Relaxed surfaces of SiSr2 (Fm-3m)

Miller indices refer to the conventional cell with roughly a = 7.6 Å. A slab's termination, or an adsorbate's site, needn't be the most stable one. Unless it was free, the lattice is the bulk crystal's, which may come from another functional.

A (111) slab (4 Si and 8 Sr atoms), relaxed in r2SCAN:
12
Lattice="5.3944 0 0 -2.6972 4.6717 0 0 0 30.8159" pbc="T T F"
Sr 2.697 1.557 7.692
Si 0 0 8.798
Sr 0 3.114 9.914
Sr 0 0 12.105
Si 0 3.114 13.211
Sr 2.697 1.557 14.308
Sr 0 3.114 16.508
Si 2.697 1.557 17.605
Sr 0 0 18.711
Sr 2.697 1.557 20.902
Si 0 0 22.018
Sr 0 3.114 23.124

A (331) slab (9 Si and 18 Sr atoms), relaxed in r2SCAN:
27
Lattice="5.3944 0 0 2.6972 11.7569 0 0 0 30.2766" pbc="T T F"
Sr 2.697 2.092 7.752
Si 5.394 0.234 8.29
Sr 5.394 10.254 8.519
Sr 5.394 6.055 9.435
Si 2.697 4.358 9.985
Sr 5.394 2.478 10.464
Sr 2.697 10.542 11.165
Si 5.394 8.65 11.47
Sr 2.697 6.823 12.019
Sr 2.697 3.11 13.022
Si 5.394 1.242 13.482
Sr 5.394 11.149 13.797
Sr 5.394 7.413 14.627
Si 2.697 5.569 15.138
Sr 5.394 3.725 15.649
Sr 2.697 11.746 16.48
Si 5.394 9.896 16.795
Sr 2.697 8.028 17.254
Sr 2.697 4.315 18.258
Si 5.394 2.488 18.807
Sr 2.697 0.597 19.112
Sr 5.394 8.66 19.813
Si 2.697 6.78 20.291
Sr 5.394 5.084 20.842
Sr 5.394 0.885 21.758
Si 5.394 10.904 21.987
Sr 2.697 9.046 22.525

A (110) slab (12 Si and 24 Sr atoms), relaxed in r2SCAN:
36
Lattice="5.3944 0 0 0 15.2577 0 0 0 31.5833" pbc="T T F"
Sr 2.697 1.868 7.786
Sr 2.697 13.39 7.786
Si 0 0 7.919
Sr 0 5.52 10.329
Sr 0 9.738 10.329
Sr 0 1.835 10.487
Si 2.697 3.758 10.454
Si 2.697 11.5 10.454
Sr 0 13.423 10.487
Si 0 7.629 12.928
Sr 2.697 5.721 13.034
Sr 2.697 9.537 13.034
Sr 2.697 1.902 13.14
Sr 2.697 13.356 13.14
Si 0 0 13.194
Sr 0 1.931 15.792
Si 2.697 3.881 15.792
Sr 0 5.734 15.792
Sr 0 9.524 15.792
Si 2.697 11.377 15.792
Sr 0 13.327 15.792
Si 0 0 18.389
Sr 2.697 1.902 18.444
Sr 2.697 13.356 18.444
Sr 2.697 5.721 18.549
Sr 2.697 9.537 18.549
Si 0 7.629 18.655
Sr 0 1.835 21.096
Si 2.697 3.758 21.129
Si 2.697 11.5 21.129
Sr 0 13.423 21.096
Sr 0 5.52 21.254
Sr 0 9.738 21.254
Si 0 0 23.664
Sr 2.697 1.868 23.797
Sr 2.697 13.39 23.797
